Relaxed structures: P4mm PbTiO3(100) on P-4m2 HgCdTe2(100) [zincblende (110)]

6 cells of PbTiO3(100) on 3 of HgCdTe2(100), with [001] along [011]; the film is strained by −2.9% and −3.4% in the plane and +2.6% along its normal. The learned potential PET-MAD placed the film on the substrate, for up to three pairs of terminations. DFT then relaxed up to 6 Å on each side of the interface, with the rest of the substrate held and the rest of the film rigid, and the same atoms of each slab alone.

The interface (15 Cd, 15 Hg, 90 O, 30 Pb, 30 Te and 30 Ti atoms), relaxed in r2SCAN+rVV10:
210
Lattice="4.6089 6.5552 0 -9.2178 6.5552 0 0 0 56" pbc="T T F"
Te -2.307 4.779 7.227
Te 2.302 4.779 7.227
Te -2.307 11.334 7.227
Hg -4.61 6.106 8.026
Hg -0.001 6.106 8.026
Hg -4.61 12.661 8.026
Cd -2.302 3.359 9.667
Cd 2.307 3.359 9.667
Cd -2.302 9.914 9.667
Te 0.002 1.704 9.769
Te -4.607 8.259 9.769
Te 0.002 8.259 9.769
Hg 0 0 12.05
Te -2.304 4.909 12.05
Te 2.304 4.909 12.05
Hg -4.609 6.555 12.05
Hg 0 6.555 12.05
Te -2.304 11.464 12.05
Te 0 1.646 14.354
Cd -2.304 3.278 14.354
Cd 2.304 3.278 14.354
Te -4.609 8.201 14.354
Te 0 8.201 14.354
Cd -2.304 9.833 14.354
Hg 0 0 16.659
Te -2.304 4.909 16.659
Te 2.304 4.909 16.659
Hg -4.609 6.555 16.659
Hg 0 6.555 16.659
Te -2.304 11.464 16.659
Te 0 1.646 18.963
Cd -2.304 3.278 18.963
Cd 2.304 3.278 18.963
Te -4.609 8.201 18.963
Te 0 8.201 18.963
Cd -2.304 9.833 18.963
Hg 0 0 21.267
Te -2.304 4.909 21.267
Te 2.304 4.909 21.267
Hg -4.609 6.555 21.267
Hg 0 6.555 21.267
Te -2.304 11.464 21.267
Te 0 1.646 23.572
Cd -2.304 3.278 23.572
Cd 2.304 3.278 23.572
Te -4.609 8.201 23.572
Te 0 8.201 23.572
Cd -2.304 9.833 23.572
Te 2.296 5.088 25.73
Hg -9.062 6.511 25.785
Hg -4.671 6.472 25.819
Hg -0.188 6.504 25.81
Te -2.356 4.817 25.988
Te -2.315 11.301 25.994
Cd -6.951 9.571 27.487
Te 0.144 8.186 28.047
Te 0.129 1.452 28.176
Te -4.778 8.024 28.152
Cd -2.335 9.38 28.159
Cd -2.08 3.113 28.305
O -1.402 3.909 30.378
O -2.119 9.477 30.499
O -5.158 11.535 30.728
O 1.341 4.517 30.827
Ti 0.334 3.061 30.933
O -4.36 6.066 30.876
Ti -0.427 8.47 30.924
O -4.002 3.377 30.986
Ti -2.685 5.225 31.017
O -7.071 5.638 30.954
O -1.683 6.699 30.956
O 1.016 7.216 31.042
Ti -5.746 7.401 30.975
O -7.414 8.371 30.97
Ti -3.488 10.71 31.036
O -0.949 1.192 31.103
Ti 2.659 6.245 31.069
O -4.716 8.86 31.149
Pb -5.364 4.703 32.725
Pb -8.417 6.922 32.723
Pb -2.356 2.435 32.776
O 0.14 3.014 32.805
Pb -0.005 5.838 32.835
Pb -6.169 10.07 32.784
O -2.708 4.989 32.853
O 2.583 6.009 32.897
O -5.889 7.171 32.887
Pb -3.088 7.95 32.872
O -0.65 8.387 32.854
O -3.515 10.532 32.878
O -0.915 1.207 34.846
O -4.382 6.084 34.847
O 0.979 7.192 34.794
O -7.484 8.291 34.808
O -4.765 8.859 34.839
Ti 0.349 3.034 34.884
O -4.005 3.415 34.875
O -1.354 3.867 34.926
O 1.364 4.506 34.907
Ti -2.703 5.19 34.906
O -7.05 5.594 34.92
Ti 2.684 6.285 34.901
O -1.668 6.661 34.877
Ti -5.787 7.377 34.876
Ti -0.416 8.502 34.877
O -2.127 9.338 34.913
Ti -3.467 10.688 34.908
O -5.172 11.523 34.9
Pb -2.232 2.547 36.862
O 0.211 2.84 36.859
Pb -5.305 4.732 36.862
O -2.862 5.025 36.859
Pb 0.072 5.824 36.862
O 2.515 6.118 36.859
Pb -8.377 6.917 36.862
O -5.934 7.21 36.859
Pb -3 8.009 36.862
O -0.557 8.303 36.859
Pb -6.073 10.194 36.862
O -3.63 10.488 36.859
O -0.944 1.242 38.859
Ti 0.372 3.012 38.859
O -4.016 3.427 38.859
O -1.346 3.893 38.857
O 1.361 4.52 38.859
Ti -2.701 5.197 38.859
O -7.089 5.612 38.859
O -4.419 6.078 38.857
Ti 2.676 6.29 38.859
O -1.712 6.705 38.859
O 0.958 7.17 38.857
Ti -5.773 7.383 38.859
O -7.492 8.263 38.857
Ti -0.396 8.475 38.859
O -4.784 8.89 38.859
O -2.115 9.355 38.857
Ti -3.469 10.66 38.859
O -5.187 11.54 38.857
Pb -2.232 2.547 40.859
O 0.211 2.84 40.856
Pb -5.305 4.732 40.859
O -2.862 5.025 40.856
Pb 0.072 5.824 40.859
O 2.515 6.118 40.856
Pb -8.377 6.917 40.859
O -5.934 7.21 40.856
Pb -3 8.009 40.859
O -0.557 8.303 40.856
Pb -6.073 10.194 40.859
O -3.63 10.488 40.856
O -0.944 1.242 42.856
Ti 0.372 3.012 42.857
O -4.016 3.427 42.856
O -1.346 3.893 42.854
O 1.361 4.52 42.856
Ti -2.701 5.197 42.857
O -7.089 5.612 42.856
O -4.419 6.078 42.854
Ti 2.676 6.29 42.857
O -1.712 6.705 42.856
O 0.958 7.17 42.854
Ti -5.773 7.383 42.857
O -7.492 8.263 42.854
Ti -0.396 8.475 42.857
O -4.784 8.89 42.856
O -2.115 9.355 42.854
Ti -3.469 10.66 42.857
O -5.187 11.54 42.854
Pb -2.237 2.583 44.818
O 0.21 2.827 44.836
Pb -5.31 4.768 44.818
O -2.862 5.012 44.836
Pb 0.067 5.86 44.818
O 2.515 6.105 44.836
Pb -8.382 6.953 44.818
O -5.935 7.197 44.836
Pb -3.005 8.045 44.818
O -0.558 8.29 44.836
Pb -6.078 10.23 44.818
O -3.63 10.475 44.836
O -0.922 1.225 46.877
Ti 0.369 3.037 46.887
O -3.994 3.41 46.877
O -1.372 3.85 46.855
O 1.383 4.503 46.877
Ti -2.704 5.222 46.887
O -7.067 5.595 46.877
O -4.444 6.035 46.855
Ti 2.673 6.315 46.887
O -1.69 6.688 46.877
O 0.933 7.128 46.855
Ti -5.777 7.407 46.887
O -7.517 8.22 46.855
Ti -0.4 8.5 46.887
O -4.762 8.873 46.877
O -2.14 9.313 46.855
Ti -3.472 10.685 46.887
O -5.213 11.498 46.855
Pb -2.163 2.724 48.785
O 0.2 2.804 48.776
Pb -5.236 4.909 48.785
O -2.872 4.989 48.776
Pb 0.141 6.002 48.785
O 2.505 6.082 48.776
Pb -8.308 7.095 48.785
O -5.945 7.174 48.776
Pb -2.931 8.187 48.785
O -0.568 8.267 48.776
Pb -6.004 10.372 48.785
O -3.64 10.452 48.776

The strained slab of P4mm PbTiO3(100) alone (90 O, 30 Pb and 30 Ti atoms), relaxed in r2SCAN+rVV10:
150
Lattice="4.6089 6.5552 0 -9.2178 6.5552 0 0 0 32" pbc="T T F"
O -1.324 3.906 6.999
O -4.397 6.091 6.999
O 0.992 7.2 7.011
O -7.469 8.276 6.998
O -2.081 9.386 7.008
O -5.153 11.57 7.006
O -0.926 1.194 7.217
Ti 0.366 3.032 7.244
O -3.998 3.378 7.218
O 1.392 4.491 7.178
Ti -2.706 5.218 7.244
O -7.071 5.564 7.218
O -1.679 6.677 7.177
Ti -5.779 7.403 7.244
O -4.752 8.861 7.177
Ti 2.641 6.267 7.255
Ti -0.434 8.452 7.256
Ti -3.506 10.637 7.255
Pb -2.314 2.5 8.894
Pb -5.385 4.684 8.895
Pb -8.457 6.87 8.898
Pb -0.007 5.779 9.044
Pb -3.082 7.965 9.047
Pb -6.154 10.15 9.048
O 0.259 2.878 9.087
O -2.813 5.064 9.087
O 2.539 6.118 9.103
O -5.887 7.249 9.087
O -0.536 8.305 9.103
O -3.608 10.49 9.103
O -0.915 1.216 11.12
Ti 0.359 3.011 11.131
O -3.989 3.402 11.12
O -1.334 3.895 11.103
O 1.382 4.486 11.106
Ti -2.713 5.196 11.131
O -7.061 5.587 11.12
O -4.406 6.08 11.103
Ti 2.677 6.309 11.136
O -1.689 6.671 11.106
O 0.962 7.159 11.097
Ti -5.786 7.381 11.131
O -7.479 8.264 11.103
Ti -0.395 8.494 11.136
O -4.762 8.856 11.106
O -2.111 9.344 11.098
Ti -3.468 10.679 11.136
O -5.182 11.53 11.098
Pb -2.232 2.546 13.094
O 0.211 2.839 13.091
Pb -5.305 4.731 13.094
O -2.861 5.024 13.091
Pb 0.073 5.823 13.094
O 2.516 6.117 13.091
Pb -8.377 6.916 13.094
O -5.934 7.209 13.091
Pb -3 8.008 13.094
O -0.557 8.302 13.091
Pb -6.073 10.194 13.094
O -3.63 10.487 13.091
O -0.944 1.241 15.091
Ti 0.372 3.011 15.091
O -4.016 3.426 15.091
O -1.346 3.892 15.089
O 1.361 4.519 15.091
Ti -2.701 5.197 15.091
O -7.089 5.611 15.091
O -4.419 6.077 15.089
Ti 2.676 6.289 15.091
O -1.712 6.704 15.091
O 0.958 7.169 15.089
Ti -5.773 7.381 15.091
O -7.492 8.262 15.089
Ti -0.396 8.474 15.091
O -4.784 8.889 15.091
O -2.115 9.354 15.089
Ti -3.469 10.659 15.091
O -5.187 11.539 15.089
Pb -2.232 2.546 17.091
O 0.211 2.839 17.089
Pb -5.305 4.731 17.091
O -2.861 5.024 17.089
Pb 0.073 5.823 17.091
O 2.516 6.117 17.089
Pb -8.377 6.916 17.091
O -5.934 7.209 17.089
Pb -3 8.008 17.091
O -0.557 8.302 17.089
Pb -6.073 10.194 17.091
O -3.63 10.487 17.089
O -0.944 1.241 19.088
Ti 0.372 3.011 19.089
O -4.016 3.426 19.088
O -1.346 3.892 19.086
O 1.361 4.519 19.088
Ti -2.701 5.197 19.089
O -7.089 5.611 19.088
O -4.419 6.077 19.086
Ti 2.676 6.289 19.089
O -1.712 6.704 19.088
O 0.958 7.169 19.086
Ti -5.773 7.381 19.089
O -7.492 8.262 19.086
Ti -0.396 8.474 19.089
O -4.784 8.889 19.088
O -2.115 9.354 19.086
Ti -3.469 10.659 19.089
O -5.187 11.539 19.086
Pb -2.237 2.582 21.05
O 0.21 2.826 21.068
Pb -5.309 4.767 21.05
O -2.862 5.011 21.068
Pb 0.068 5.859 21.05
O 2.515 6.104 21.068
Pb -8.382 6.952 21.05
O -5.935 7.196 21.068
Pb -3.005 8.044 21.05
O -0.558 8.289 21.068
Pb -6.078 10.229 21.05
O -3.63 10.474 21.068
O -0.922 1.224 23.109
Ti 0.369 3.036 23.119
O -3.994 3.409 23.109
O -1.372 3.849 23.087
O 1.383 4.502 23.109
Ti -2.704 5.221 23.119
O -7.067 5.594 23.109
O -4.444 6.034 23.087
Ti 2.673 6.314 23.119
O -1.69 6.687 23.109
O 0.933 7.127 23.087
Ti -5.777 7.406 23.119
O -7.517 8.219 23.087
Ti -0.4 8.499 23.119
O -4.762 8.872 23.109
O -2.14 9.312 23.087
Ti -3.472 10.684 23.119
O -5.212 11.497 23.087
Pb -2.163 2.723 25.017
O 0.2 2.803 25.008
Pb -5.236 4.908 25.017
O -2.872 4.988 25.008
Pb 0.141 6.001 25.017
O 2.505 6.08 25.008
Pb -8.308 7.093 25.017
O -5.945 7.173 25.008
Pb -2.931 8.186 25.017
O -0.568 8.266 25.008
Pb -6.004 10.371 25.017
O -3.64 10.451 25.008

The interface (15 Cd, 15 Hg, 90 O, 30 Pb, 30 Te and 30 Ti atoms), relaxed in r2SCAN+rVV10:
210
Lattice="4.6089 6.5552 0 -9.2178 6.5552 0 0 0 56" pbc="T T F"
Te -2.307 4.779 6.805
Te 2.302 4.779 6.805
Te -2.307 11.334 6.805
Hg -4.61 6.106 7.604
Hg -0.001 6.106 7.604
Hg -4.61 12.661 7.604
Cd -2.302 3.359 9.245
Cd 2.307 3.359 9.245
Cd -2.302 9.914 9.245
Te 0.002 1.704 9.347
Te -4.607 8.259 9.347
Te 0.002 8.259 9.347
Hg 0 0 11.627
Te -2.304 4.909 11.627
Te 2.304 4.909 11.627
Hg -4.609 6.555 11.627
Hg 0 6.555 11.627
Te -2.304 11.464 11.627
Te 0 1.646 13.932
Cd -2.304 3.278 13.932
Cd 2.304 3.278 13.932
Te -4.609 8.201 13.932
Te 0 8.201 13.932
Cd -2.304 9.833 13.932
Hg 0 0 16.236
Te -2.304 4.909 16.236
Te 2.304 4.909 16.236
Hg -4.609 6.555 16.236
Hg 0 6.555 16.236
Te -2.304 11.464 16.236
Te 0 1.646 18.541
Cd -2.304 3.278 18.541
Cd 2.304 3.278 18.541
Te -4.609 8.201 18.541
Te 0 8.201 18.541
Cd -2.304 9.833 18.541
Hg 0 0 20.845
Te -2.304 4.909 20.845
Te 2.304 4.909 20.845
Hg -4.609 6.555 20.845
Hg 0 6.555 20.845
Te -2.304 11.464 20.845
Te 0 1.646 23.15
Cd -2.304 3.278 23.15
Cd 2.304 3.278 23.15
Te -4.609 8.201 23.15
Te 0 8.201 23.15
Cd -2.304 9.833 23.15
Te -6.948 4.961 25.424
Te -2.303 4.968 25.421
Te 2.3 5.006 25.389
Hg -4.629 6.627 25.529
Hg -0.003 0.174 25.59
Hg 0 6.708 25.569
Cd -2.392 2.872 27.221
Cd -2.352 9.408 27.22
Cd -6.973 9.462 27.169
Te -4.681 8.078 27.925
Te -0.041 1.561 27.999
Te -0.057 8.042 28.022
Pb -0.164 5.173 31.146
Pb -8.627 6.24 31.138
Pb -2.456 1.833 31.186
O -0.078 1.956 31.201
Pb -5.527 4.062 31.169
O -3.14 4.115 31.167
O 2.209 5.235 31.171
O -6.263 6.345 31.176
Pb -3.258 7.294 31.166
O -0.884 7.432 31.193
Pb -6.289 9.499 31.181
O -3.903 9.574 31.179
Ti 0.07 2.173 33.09
O -1.673 2.97 33.118
O 1.115 3.633 33.085
Ti -2.994 4.357 33.065
O -4.686 5.253 33.073
Ti 2.372 5.457 33.063
O -1.921 5.785 33.075
O 0.648 6.296 33.091
Ti -6.093 6.552 33.067
O 3.378 6.935 33.078
O -7.849 7.316 33.118
Ti -0.717 7.643 33.08
O -5.13 8.067 33.07
O -2.481 8.389 33.133
O 0.264 9.15 33.074
Ti -3.76 9.815 33.073
O -5.462 10.689 33.088
O -2.666 11.234 33.073
O -0.086 1.962 35.127
O -3.157 4.159 35.119
Pb -0.241 4.999 35.13
O 2.223 5.253 35.12
O -6.228 6.339 35.12
Pb -3.324 7.17 35.147
O -0.854 7.428 35.125
Pb 2.06 8.267 35.14
Pb -6.383 9.37 35.131
O -3.926 9.616 35.122
Pb -1.007 10.463 35.129
Pb -4.09 12.636 35.141
Ti 0.072 2.15 37.102
O -1.646 3.03 37.1
O 1.061 3.657 37.102
Ti -3 4.335 37.102
O -4.718 5.215 37.1
Ti 2.377 5.427 37.102
O -2.011 5.842 37.102
O 0.659 6.308 37.1
Ti -6.073 6.52 37.102
O 3.366 6.934 37.102
O -7.791 7.4 37.1
Ti -0.696 7.612 37.102
O -5.084 8.027 37.102
O -2.414 8.493 37.1
O 0.293 9.12 37.102
Ti -3.768 9.797 37.102
O -5.487 10.678 37.1
O -2.779 11.305 37.102
O -0.088 1.978 39.1
O -3.161 4.162 39.1
Pb -0.227 4.962 39.102
O 2.216 5.255 39.1
O -6.234 6.348 39.1
Pb -3.3 7.147 39.102
O -0.856 7.44 39.1
Pb 2.078 8.239 39.102
Pb -6.372 9.332 39.102
O -3.929 9.625 39.1
Pb -0.995 10.424 39.102
Pb -4.068 12.609 39.102
Ti 0.072 2.15 41.1
O -1.646 3.03 41.097
O 1.061 3.657 41.099
Ti -3 4.335 41.1
O -4.718 5.215 41.097
Ti 2.377 5.427 41.1
O -2.011 5.842 41.099
O 0.659 6.308 41.097
Ti -6.073 6.52 41.1
O 3.366 6.934 41.099
O -7.791 7.4 41.097
Ti -0.696 7.612 41.1
O -5.084 8.027 41.099
O -2.414 8.493 41.097
O 0.293 9.12 41.099
Ti -3.768 9.797 41.1
O -5.487 10.678 41.097
O -2.779 11.305 41.099
O -0.088 1.978 43.097
O -3.161 4.162 43.097
Pb -0.227 4.962 43.1
O 2.216 5.255 43.097
O -6.234 6.348 43.097
Pb -3.3 7.147 43.1
O -0.856 7.44 43.097
Pb 2.078 8.239 43.1
Pb -6.372 9.332 43.1
O -3.929 9.625 43.097
Pb -0.995 10.424 43.1
Pb -4.068 12.609 43.1
Ti 0.068 2.159 45.053
O -1.642 3.024 45.081
O 1.081 3.63 45.073
Ti -3.004 4.344 45.053
O -4.715 5.209 45.081
Ti 2.373 5.436 45.053
O -1.992 5.815 45.073
O 0.663 6.302 45.081
Ti -6.077 6.529 45.053
O 3.385 6.907 45.073
O -7.787 7.394 45.081
Ti -0.7 7.622 45.053
O -5.064 8 45.073
O -2.41 8.487 45.081
O 0.313 9.092 45.073
Ti -3.773 9.807 45.053
O -5.483 10.672 45.081
O -2.76 11.277 45.073
O -0.058 1.998 47.084
O -3.131 4.183 47.084
O 2.246 5.276 47.084
O -6.203 6.368 47.084
O -0.826 7.461 47.084
O -3.899 9.646 47.084
Pb -0.291 4.929 47.203
Pb -3.364 7.114 47.203
Pb 2.013 8.206 47.203
Pb -6.436 9.299 47.203
Pb -1.059 10.391 47.203
Pb -4.132 12.576 47.203
Ti 0.059 2.155 48.93
Ti -3.013 4.34 48.93
Ti 2.364 5.433 48.93
Ti -6.086 6.525 48.93
Ti -0.709 7.618 48.93
Ti -3.781 9.803 48.93
O 1.085 3.631 48.985
O -1.987 5.816 48.985
O 3.39 6.908 48.985
O -5.06 8.001 48.985
O 0.317 9.093 48.985
O -2.755 11.278 48.985
O -1.616 3.064 49.19
O -4.689 5.249 49.19
O 0.688 6.342 49.19
O -7.761 7.434 49.19
O -2.384 8.527 49.19
O -5.457 10.712 49.19

The strained slab of P4mm PbTiO3(100) alone (90 O, 30 Pb and 30 Ti atoms), relaxed in r2SCAN+rVV10:
150
Lattice="4.6089 6.5552 0 -9.2178 6.5552 0 0 0 32" pbc="T T F"
Pb -2.481 1.874 6.99
O -0.099 1.953 6.999
Pb -5.553 4.059 6.987
O -3.176 4.14 6.999
Pb -0.175 5.151 6.987
O 2.202 5.232 6.999
Pb -8.623 6.242 6.989
O -6.245 6.323 6.998
Pb -3.246 7.337 6.99
O -0.866 7.415 6.999
Pb -6.32 9.522 6.988
O -3.943 9.603 6.999
Ti 0.055 2.178 8.888
O -1.673 3 8.921
O 1.088 3.641 8.893
Ti -3.019 4.364 8.89
O -4.757 5.169 8.923
Ti 2.357 5.455 8.89
O -1.999 5.836 8.894
O 0.621 6.261 8.923
Ti -6.091 6.547 8.891
O 3.382 6.924 8.895
O -7.823 7.361 8.921
Ti -0.713 7.64 8.891
O -5.057 8.01 8.894
O -2.44 8.462 8.92
O 0.325 9.1 8.894
Ti -3.786 9.827 8.891
O -5.52 10.639 8.921
O -2.763 11.296 8.893
O -0.094 1.971 10.941
O -3.168 4.157 10.941
O 2.209 5.248 10.941
O -6.239 6.34 10.941
O -0.862 7.433 10.94
O -3.935 9.619 10.94
Pb -0.253 4.996 10.96
Pb -3.325 7.183 10.959
Pb 2.053 8.276 10.958
Pb -6.399 9.368 10.959
Pb -1.021 10.46 10.96
Pb -4.094 12.646 10.959
Ti 0.064 2.153 12.921
O -1.655 3.034 12.919
O 1.053 3.661 12.921
Ti -3.009 4.338 12.921
O -4.727 5.219 12.919
Ti 2.368 5.431 12.921
O -2.02 5.846 12.921
O 0.65 6.311 12.919
Ti -6.081 6.523 12.921
O 3.357 6.938 12.921
O -7.8 7.404 12.919
Ti -0.704 7.616 12.921
O -5.092 8.031 12.921
O -2.423 8.496 12.919
O 0.284 9.123 12.921
Ti -3.777 9.801 12.921
O -5.495 10.681 12.919
O -2.788 11.308 12.921
O -0.097 1.981 14.919
O -3.17 4.166 14.919
Pb -0.236 4.965 14.921
O 2.207 5.259 14.919
O -6.242 6.351 14.919
Pb -3.308 7.15 14.921
O -0.865 7.444 14.919
Pb 2.069 8.243 14.921
Pb -6.381 9.335 14.921
O -3.938 9.629 14.919
Pb -1.004 10.428 14.921
Pb -4.076 12.613 14.921
Ti 0.064 2.153 16.919
O -1.655 3.034 16.916
O 1.053 3.661 16.918
Ti -3.009 4.338 16.919
O -4.727 5.219 16.916
Ti 2.368 5.431 16.919
O -2.02 5.846 16.918
O 0.65 6.311 16.916
Ti -6.081 6.523 16.919
O 3.357 6.938 16.918
O -7.8 7.404 16.916
Ti -0.704 7.616 16.919
O -5.092 8.031 16.918
O -2.423 8.496 16.916
O 0.284 9.123 16.918
Ti -3.777 9.801 16.919
O -5.495 10.681 16.916
O -2.788 11.308 16.918
O -0.097 1.981 18.916
O -3.17 4.166 18.916
Pb -0.236 4.965 18.919
O 2.207 5.259 18.916
O -6.242 6.351 18.916
Pb -3.308 7.15 18.919
O -0.865 7.444 18.916
Pb 2.069 8.243 18.919
Pb -6.381 9.335 18.919
O -3.938 9.629 18.916
Pb -1.004 10.428 18.919
Pb -4.076 12.613 18.919
Ti 0.06 2.163 20.872
O -1.651 3.028 20.9
O 1.072 3.633 20.892
Ti -3.013 4.348 20.872
O -4.723 5.213 20.9
Ti 2.364 5.44 20.872
O -2 5.818 20.892
O 0.654 6.305 20.9
Ti -6.086 6.533 20.872
O 3.377 6.911 20.892
O -7.796 7.398 20.9
Ti -0.709 7.625 20.872
O -5.073 8.003 20.892
O -2.419 8.49 20.9
O 0.304 9.096 20.892
Ti -3.781 9.81 20.872
O -5.491 10.675 20.9
O -2.768 11.281 20.892
O -0.067 2.002 22.903
O -3.139 4.187 22.903
O 2.238 5.279 22.903
O -6.212 6.372 22.903
O -0.835 7.464 22.903
O -3.908 9.649 22.903
Pb -0.3 4.932 23.022
Pb -3.373 7.117 23.022
Pb 2.004 8.21 23.022
Pb -6.445 9.303 23.022
Pb -1.068 10.395 23.022
Pb -4.141 12.58 23.022
Ti 0.051 2.159 24.749
Ti -3.022 4.344 24.749
Ti 2.355 5.436 24.749
Ti -6.094 6.529 24.749
Ti -0.717 7.621 24.749
Ti -3.79 9.806 24.749
O 1.076 3.634 24.804
O -1.996 5.819 24.804
O 3.381 6.912 24.804
O -5.069 8.004 24.804
O 0.308 9.097 24.804
O -2.764 11.282 24.804
O -1.625 3.068 25.009
O -4.697 5.253 25.009
O 0.68 6.345 25.009
O -7.77 7.438 25.009
O -2.393 8.53 25.009
O -5.465 10.716 25.009

The interface (15 Cd, 15 Hg, 90 O, 30 Pb, 30 Te and 30 Ti atoms), relaxed in r2SCAN+rVV10:
210
Lattice="4.6089 6.5552 0 -9.2178 6.5552 0 0 0 56" pbc="T T F"
Te 0.003 1.511 7.056
Te -4.606 8.066 7.056
Te 0.003 8.066 7.056
Cd -2.301 2.846 7.876
Cd -6.91 9.401 7.876
Cd -2.301 9.401 7.876
Hg 0.003 0.12 9.479
Hg -4.606 6.675 9.479
Hg 0.003 6.675 9.479
Te -6.912 4.975 9.647
Te -2.304 4.975 9.647
Te 2.305 4.975 9.647
Te 0 1.646 11.901
Cd -2.304 3.278 11.901
Cd 2.304 3.278 11.901
Te -4.609 8.201 11.901
Te 0 8.201 11.901
Cd -2.304 9.833 11.901
Hg 0 0 14.206
Te -2.304 4.909 14.206
Te 2.304 4.909 14.206
Hg -4.609 6.555 14.206
Hg 0 6.555 14.206
Te -2.304 11.464 14.206
Te 0 1.646 16.51
Cd -2.304 3.278 16.51
Cd 2.304 3.278 16.51
Te -4.609 8.201 16.51
Te 0 8.201 16.51
Cd -2.304 9.833 16.51
Hg 0 0 18.815
Te -2.304 4.909 18.815
Te 2.304 4.909 18.815
Hg -4.609 6.555 18.815
Hg 0 6.555 18.815
Te -2.304 11.464 18.815
Te 0 1.646 21.119
Cd -2.304 3.278 21.119
Cd 2.304 3.278 21.119
Te -4.609 8.201 21.119
Te 0 8.201 21.119
Cd -2.304 9.833 21.119
Hg 0 0 23.424
Te -2.304 4.909 23.424
Te 2.304 4.909 23.424
Hg -4.609 6.555 23.424
Hg 0 6.555 23.424
Te -2.304 11.464 23.424
Te -0.019 1.683 25.692
Cd 2.298 3.271 25.742
Te 0.005 8.183 25.729
Te -4.556 8.301 25.654
Cd -2.335 3.318 25.768
Cd -2.214 9.909 25.788
Hg -4.599 6.189 27.416
Hg -0.033 6.039 27.534
Hg -4.547 12.653 27.473
Te 2.331 4.776 28.103
Te -2.381 4.742 28.159
Te -2.249 11.357 28.187
O -2.377 7.875 30.827
O -1.605 2.419 30.944
O -7.788 6.768 30.929
O -4.681 4.602 30.961
O 0.658 5.708 30.978
O -5.06 7.361 31.041
O -5.421 10.072 31.019
O 1.104 2.988 31.125
O 3.376 6.261 31.134
O 0.324 8.449 31.13
Ti 0.066 1.529 31.206
Ti -3.01 3.711 31.187
Ti 2.35 4.777 31.154
Ti -6.073 5.906 31.169
Ti -0.743 6.998 31.22
Ti -3.778 9.095 31.218
O -1.983 5.186 31.273
O -2.757 10.594 31.261
Pb -4.148 11.9 32.847
Pb -0.296 4.29 32.942
Pb 1.991 7.551 32.865
Pb -1.066 9.771 32.933
O -0.043 1.374 33.041
O -3.137 3.507 33.046
O 2.236 4.628 33.037
O -6.174 5.78 33.029
Pb -6.45 8.675 32.963
Pb -3.38 6.412 33.07
O -0.846 6.887 33.066
O -3.884 8.905 33.056
O -4.703 4.583 35.032
O -1.996 5.173 35.028
O 0.663 5.665 35.041
O -5.472 10.032 35.024
O -2.744 10.628 35.037
Ti 0.066 1.513 35.08
O -1.63 2.39 35.057
O 1.096 2.979 35.06
Ti -3.006 3.683 35.079
Ti 2.375 4.806 35.068
Ti -6.091 5.891 35.079
O 3.388 6.27 35.068
O -7.782 6.754 35.056
Ti -0.69 6.993 35.093
O -5.06 7.357 35.08
O -2.411 7.835 35.076
O 0.323 8.462 35.092
Ti -3.772 9.166 35.089
O -0.087 1.337 37.041
O -3.159 3.522 37.041
Pb -0.226 4.321 37.044
O 2.218 4.615 37.041
O -6.232 5.707 37.041
Pb -3.298 6.506 37.044
O -0.855 6.8 37.041
Pb 2.079 7.599 37.044
Pb -6.371 8.691 37.044
O -3.928 8.985 37.041
Pb -0.994 9.784 37.044
Pb -4.066 11.969 37.044
Ti 0.074 1.509 39.041
O -1.644 2.389 39.039
O 1.063 3.017 39.041
Ti -2.999 3.694 39.041
O -4.717 4.574 39.039
Ti 2.378 4.787 39.041
O -2.01 5.202 39.041
O 0.66 5.667 39.039
Ti -6.071 5.879 39.041
O 3.367 6.294 39.041
O -7.79 6.76 39.039
Ti -0.694 6.972 39.041
O -5.082 7.387 39.041
O -2.412 7.852 39.039
O 0.295 8.479 39.041
Ti -3.767 9.157 39.041
O -5.485 10.037 39.039
O -2.778 10.664 39.041
O -0.087 1.337 41.038
O -3.159 3.522 41.038
Pb -0.226 4.321 41.041
O 2.218 4.615 41.038
O -6.232 5.707 41.038
Pb -3.298 6.506 41.041
O -0.855 6.8 41.038
Pb 2.079 7.599 41.041
Pb -6.371 8.691 41.041
O -3.928 8.985 41.038
Pb -0.994 9.784 41.041
Pb -4.066 11.969 41.041
Ti 0.074 1.509 43.039
O -1.644 2.389 43.036
O 1.063 3.017 43.038
Ti -2.999 3.694 43.039
O -4.717 4.574 43.036
Ti 2.378 4.787 43.039
O -2.01 5.202 43.038
O 0.66 5.667 43.036
Ti -6.071 5.879 43.039
O 3.367 6.294 43.038
O -7.79 6.76 43.036
Ti -0.694 6.972 43.039
O -5.082 7.387 43.038
O -2.412 7.852 43.036
O 0.295 8.479 43.038
Ti -3.767 9.157 43.039
O -5.485 10.037 43.036
O -2.778 10.664 43.038
O -0.087 1.324 45.018
O -3.16 3.509 45.018
Pb -0.23 4.357 45
O 2.217 4.602 45.018
O -6.233 5.694 45.018
Pb -3.303 6.542 45
O -0.856 6.787 45.018
Pb 2.074 7.635 45
Pb -6.376 8.727 45
O -3.928 8.972 45.018
Pb -0.998 9.82 45
Pb -4.071 12.005 45
O -1.67 2.347 47.037
O -4.742 4.532 47.037
O 0.635 5.625 47.037
O -7.815 6.717 47.037
O -2.438 7.81 47.037
O -5.51 9.995 47.037
Ti 0.071 1.534 47.069
O 1.085 3 47.059
Ti -3.002 3.719 47.069
Ti 2.375 4.811 47.069
O -1.988 5.185 47.059
Ti -6.074 5.904 47.069
O 3.389 6.277 47.059
Ti -0.697 6.997 47.069
O -5.06 7.37 47.059
O 0.317 8.462 47.059
Ti -3.77 9.181 47.069
O -2.756 10.647 47.059
O -0.097 1.301 48.958
O -3.17 3.486 48.958
Pb -0.157 4.499 48.967
O 2.207 4.578 48.958
O -6.243 5.671 48.958
Pb -3.229 6.684 48.967
O -0.865 6.763 48.958
Pb 2.148 7.776 48.967
Pb -6.302 8.869 48.967
O -3.938 8.948 48.958
Pb -0.925 9.961 48.967
Pb -3.997 12.146 48.967
